Relaxed structures from a DFT study of the reaction O-Sn(NMe2)3* + NH3 → O-Sn(NH2)(NMe2)2* + HNMe2 (co-reactant's ligand exchange; following O-H* + Sn(NMe2)4 → O-Sn(NMe2)3* + HNMe2; the grafted Sn is bonded to one O of the surface) on α-cristobalite SiO2(101) with 4.9 single silanols per nm²

They can include metastable forms and reference structures, such as a clean host or a free molecule. Learned potentials proposed many of the starting structures, and made any amorphous part.

A slab (C4H29N3O64Si32Sn), relaxed in r2SCAN+rVV10 with the first 40 atoms held:
133
Lattice="12.8567 0 0 -2.0524 12.6918 0 0 0 25" pbc="T T F"
H 7.08 2.814 6
H 3.353 5.987 6
H -0.375 9.16 6
H 8.755 12.333 6
H 1.73 0.184 6.474
H 10.859 3.357 6.474
H 7.132 6.53 6.474
H 3.405 9.703 6.474
O 5.86 1.102 7.332
O 2.133 4.275 7.332
O 11.262 7.448 7.332
O 7.535 10.621 7.332
Si 6.589 2.542 7.355
Si 2.862 5.715 7.355
Si -0.866 8.888 7.355
Si 8.264 12.061 7.355
Si 2.254 0.295 7.843
O 9.267 0.518 7.774
Si 11.383 3.467 7.843
O 5.539 3.691 7.774
Si 7.656 6.64 7.843
O 1.812 6.864 7.774
Si 3.929 9.813 7.843
O 10.941 10.037 7.774
O 0 2.816 7.898
O 9.129 5.989 7.898
O 5.402 9.162 7.898
O 1.675 12.335 7.898
Si 5.232 0.017 8.345
O 2.383 1.84 8.29
Si 1.505 3.19 8.345
O 11.512 5.013 8.29
Si 10.634 6.363 8.345
O 7.785 8.186 8.29
Si 6.907 9.536 8.345
O 4.058 11.358 8.29
O 7.806 2.577 8.414
O 4.078 5.75 8.414
O 0.351 8.923 8.414
O 9.481 12.096 8.414
Si 10.774 11.237 8.847
Si 9.109 1.72 8.852
O 10.407 2.679 8.863
Si 5.378 4.89 8.851
O 6.679 5.847 8.864
Si 1.652 8.066 8.854
O 2.953 9.021 8.863
O -0.775 12.187 8.866
O 5.243 0.649 9.834
O 1.527 3.836 9.819
O 10.674 7.008 9.821
O 6.914 10.179 9.826
O 5.192 4.294 10.342
O 10.512 10.661 10.332
O 8.952 1.149 10.356
O 1.479 7.496 10.359
O 0.122 2.134 11.243
O 9.215 5.331 11.212
O 1.757 11.67 11.24
Si 4.593 0.396 11.292
Si 0.877 3.568 11.264
Si 10.001 6.747 11.257
O 5.489 8.512 11.26
Si 6.271 9.931 11.281
O -0.161 4.76 11.606
O 8.976 7.944 11.597
O 3.587 1.604 11.664
O 5.255 11.127 11.653
Si 11.056 10.827 11.845
Si 9.431 1.366 11.889
Si 5.679 4.508 11.871
Si 1.945 7.7 11.898
O -0.335 10.173 11.949
O 7.156 3.904 12.115
O 10.9 0.756 12.163
O 5.797 6.078 12.22
O 3.418 7.099 12.166
O 9.549 2.934 12.264
O 2.035 9.259 12.308
Si 1.168 10.629 12.34
O -1.654 12.383 12.257
O 5.764 0.394 12.411
Si 12.461 1.093 12.382
O 2.043 3.614 12.376
Si 8.697 4.299 12.355
O 11.155 6.754 12.392
Si 4.975 7.456 12.381
O 7.453 9.945 12.384
Si -0.378 5.893 12.743
Si 8.757 9.066 12.745
O 8.363 0.605 12.83
Si 3.354 2.754 12.791
O 4.645 3.735 12.842
O 0.892 6.891 12.832
O 10.041 10.046 12.84
Si 5.062 12.27 12.787
O -0.124 1.758 13.847
O 8.91 5.006 13.815
O 1.218 11.341 13.767
O 5.222 8.081 13.862
H 0.806 1.779 14.126
H 6.146 8.215 14.117
O 2.972 2.139 14.231
H 9.817 4.971 14.151
O -0.717 5.181 14.171
O 8.408 8.332 14.16
H -0.343 4.305 14.317
H 8.696 7.416 14.253
O 4.925 11.659 14.279
H 4.416 10.842 14.466
H 3.64 1.602 14.749
H 1.87 8.549 14.907
H -1.074 11.917 15.051
H 5.612 0.581 15.378
H 3.412 7.882 15.447
Sn 1.809 11.413 15.62
N 4.653 0.612 15.717
C 2.622 8.594 15.696
N 3.203 9.938 15.777
C -1.11 11.782 16.133
H 10.861 11.176 16.359
H 0.803 0.076 16.601
H 2.15 8.282 16.639
H 5.018 9.352 16.627
N 0.082 11.09 16.597
H 4.673 0.989 16.659
C 4.188 10.03 16.851
H 4.594 11.041 16.912
H 3.784 9.746 17.834
C 0.1 10.866 18.028
H -0.756 10.244 18.315
H 1.007 10.33 18.323
H 0.043 11.793 18.621

A slab (C4H29N3O64Si32Sn), relaxed in r2SCAN+rVV10 with the first 40 atoms held:
133
Lattice="12.8567 0 0 -2.0524 12.6918 0 0 0 25" pbc="T T F"
H 7.08 2.814 6
H 3.353 5.987 6
H -0.375 9.16 6
H 8.755 12.333 6
H 1.73 0.184 6.474
H 10.859 3.357 6.474
H 7.132 6.53 6.474
H 3.405 9.703 6.474
O 5.86 1.102 7.332
O 2.133 4.275 7.332
O 11.262 7.448 7.332
O 7.535 10.621 7.332
Si 6.589 2.542 7.355
Si 2.862 5.715 7.355
Si -0.866 8.888 7.355
Si 8.264 12.061 7.355
Si 2.254 0.294 7.843
O 9.266 0.518 7.774
Si 11.383 3.467 7.843
O 5.539 3.691 7.774
Si 7.656 6.64 7.843
O 1.812 6.864 7.774
Si 3.929 9.813 7.843
O 10.942 10.037 7.774
O 0 2.816 7.898
O 9.129 5.989 7.898
O 5.402 9.162 7.898
O 1.675 12.335 7.898
Si 5.232 0.017 8.345
O 2.383 1.84 8.29
Si 1.505 3.19 8.345
O 11.512 5.013 8.29
Si 10.634 6.363 8.345
O 7.785 8.186 8.29
Si 6.907 9.536 8.345
O 4.058 11.358 8.29
O 7.806 2.577 8.414
O 4.078 5.75 8.414
O 0.351 8.923 8.414
O 9.48 12.096 8.414
Si 10.774 11.237 8.848
Si 9.109 1.72 8.853
O 10.408 2.679 8.863
Si 5.378 4.89 8.851
O 6.679 5.848 8.864
Si 1.652 8.066 8.855
O 2.954 9.021 8.864
O -0.775 12.187 8.867
O 5.243 0.65 9.834
O 1.531 3.833 9.82
O 10.673 7.008 9.821
O 6.914 10.179 9.826
O 5.193 4.294 10.341
O 10.51 10.661 10.332
O 8.951 1.148 10.356
O 1.478 7.497 10.36
O 0.117 2.134 11.242
O 9.213 5.332 11.212
O 1.758 11.669 11.236
Si 4.593 0.396 11.291
Si 0.877 3.566 11.264
Si 10 6.747 11.257
O 5.486 8.516 11.26
Si 6.27 9.933 11.281
O -0.158 4.761 11.601
O 8.977 7.945 11.598
O 3.586 1.603 11.666
O 5.256 11.13 11.654
Si 11.055 10.828 11.845
Si 9.429 1.366 11.89
Si 5.678 4.511 11.87
Si 1.943 7.699 11.9
O -0.336 10.174 11.948
O 7.155 3.906 12.117
O 10.898 0.756 12.165
O 5.798 6.081 12.217
O 3.416 7.099 12.168
O 9.548 2.935 12.262
O 2.032 9.258 12.312
Si 1.168 10.629 12.337
O -1.656 12.384 12.256
O 5.762 0.395 12.412
Si 12.459 1.093 12.382
O 2.038 3.607 12.382
Si 8.696 4.3 12.355
O 11.155 6.753 12.391
Si 4.973 7.457 12.381
O 7.452 9.945 12.384
Si -0.379 5.89 12.741
Si 8.757 9.067 12.745
O 8.361 0.608 12.831
Si 3.354 2.752 12.793
O 4.639 3.742 12.837
O 0.891 6.889 12.835
O 10.041 10.047 12.841
Si 5.061 12.272 12.788
O -0.125 1.759 13.847
O 8.912 5.006 13.815
O 1.219 11.347 13.762
O 5.222 8.081 13.862
H 0.804 1.781 14.125
H 9.82 4.969 14.149
H 6.146 8.213 14.117
O 2.978 2.139 14.236
O -0.723 5.17 14.164
O 8.408 8.333 14.16
H -0.347 4.295 14.31
H 8.698 7.418 14.254
O 4.922 11.659 14.279
H 4.421 10.837 14.462
H 3.64 1.603 14.762
H 1.867 8.525 14.935
H -1.068 11.93 15.05
H 5.601 0.575 15.41
H 3.422 7.871 15.453
Sn 1.806 11.396 15.616
N 4.641 0.597 15.747
C 2.632 8.58 15.711
N 3.205 9.928 15.777
C -1.111 11.77 16.129
H 10.856 11.162 16.334
H 0.802 0.053 16.62
H 5.026 9.357 16.626
N 0.076 11.064 16.584
H 4.66 0.944 16.7
H 2.179 8.271 16.664
C 4.193 10.033 16.847
H 4.595 11.046 16.899
H 3.793 9.756 17.833
C 0.091 10.819 18.012
H -0.767 10.195 18.289
H 0.996 10.277 18.301
H 0.035 11.738 18.617

A slab (C4H29N3O64Si32Sn), relaxed in r2SCAN+rVV10 with the first 40 atoms held:
133
Lattice="12.8567 0 0 -2.0524 12.6918 0 0 0 25" pbc="T T F"
H 7.08 2.814 6
H 3.353 5.987 6
H -0.375 9.16 6
H 8.755 12.333 6
H 1.73 0.184 6.474
H 10.859 3.357 6.474
H 7.132 6.53 6.474
H 3.405 9.703 6.474
O 5.86 1.102 7.332
O 2.133 4.275 7.332
O 11.262 7.448 7.332
O 7.535 10.621 7.332
Si 6.589 2.542 7.355
Si 2.862 5.715 7.355
Si -0.866 8.888 7.355
Si 8.264 12.061 7.355
Si 2.254 0.294 7.843
O 9.266 0.518 7.774
Si 11.383 3.467 7.843
O 5.539 3.691 7.774
Si 7.656 6.64 7.843
O 1.812 6.864 7.774
Si 3.929 9.813 7.843
O 10.942 10.037 7.774
O 0 2.816 7.898
O 9.129 5.989 7.898
O 5.402 9.162 7.898
O 1.675 12.335 7.898
Si 5.232 0.017 8.345
O 2.383 1.84 8.29
Si 1.505 3.19 8.345
O 11.512 5.013 8.29
Si 10.634 6.363 8.345
O 7.785 8.186 8.29
Si 6.907 9.536 8.345
O 4.058 11.358 8.29
O 7.806 2.577 8.414
O 4.078 5.75 8.414
O 0.351 8.923 8.414
O 9.48 12.096 8.414
Si 10.774 11.239 8.841
Si 9.105 1.717 8.852
O 10.408 2.674 8.864
Si 5.378 4.893 8.854
O 6.682 5.847 8.864
Si 1.648 8.066 8.852
O 2.954 9.016 8.865
O -0.774 12.188 8.868
O 5.269 0.659 9.826
O 1.55 3.809 9.834
O 10.661 6.997 9.83
O 6.942 10.162 9.832
O 8.924 1.128 10.345
O 10.518 10.655 10.321
O 5.191 4.336 10.36
O 1.432 7.501 10.351
O 1.868 11.606 11.212
Si 4.657 0.356 11.286
O 0.129 2.115 11.254
Si 0.92 3.526 11.286
O 9.305 5.287 11.273
Si 10.05 6.723 11.296
O 5.558 8.472 11.284
Si 6.343 9.89 11.302
O 3.603 1.523 11.671
O -0.099 4.721 11.651
O 9.019 7.9 11.682
O 5.318 11.072 11.689
Si -1.737 10.807 11.808
Si 9.45 1.304 11.867
Si 5.72 4.501 11.883
Si 1.973 7.659 11.868
O -0.268 10.15 11.858
O 3.45 7.03 11.996
O 10.925 0.667 12.051
O 7.196 3.879 12.053
O -1.589 12.359 12.246
Si 12.466 1.038 12.35
O 9.58 2.864 12.262
O 5.808 6.048 12.34
O 2.088 9.208 12.324
Si 1.229 10.582 12.295
O 5.832 0.39 12.392
O 2.091 3.523 12.403
Si 8.735 4.237 12.372
O 11.241 6.744 12.391
Si 4.971 7.427 12.378
O 7.53 9.9 12.398
O 8.424 0.53 12.842
Si 3.43 2.694 12.776
O 4.708 3.67 12.835
Si -0.314 5.869 12.772
O 0.968 6.852 12.85
Si 8.85 9.059 12.806
O 10.141 10.036 12.837
Si 5.094 12.223 12.806
O 1.237 11.31 13.712
O -0.15 1.683 13.828
O 8.849 4.869 13.863
O 5.14 8.04 13.873
H 4.922 8.967 14.029
H 9.735 5.063 14.191
O -0.638 5.173 14.21
O 4.852 11.503 14.231
O 3.264 2.057 14.273
H -0.33 4.267 14.32
O 8.734 8.459 14.303
H 0.433 1.159 14.423
H 2.397 1.66 14.454
H 7.996 7.867 14.478
H 4.226 11.95 14.848
H 0.792 8.906 14.912
H -1.695 11.259 14.954
H 4.907 1.072 15.617
Sn 1.176 11.83 15.566
N 1.442 0.229 15.71
C -1.712 11.941 15.807
H 10.184 12.465 15.792
N 4.988 0.097 15.893
C 0.591 8.919 15.984
H -0.496 8.838 16.135
H 1.056 8.022 16.411
N 1.173 10.102 16.604
H -1.67 11.348 16.731
H 0.482 1.722 16.838
H 2.248 1.837 16.821
H 5.29 0.06 16.861
C 1.409 1.139 16.864
H 1.436 0.612 17.829
C 0.933 10.158 18.033
H -0.135 10.142 18.301
H 1.403 9.295 18.521
H 1.377 11.058 18.47
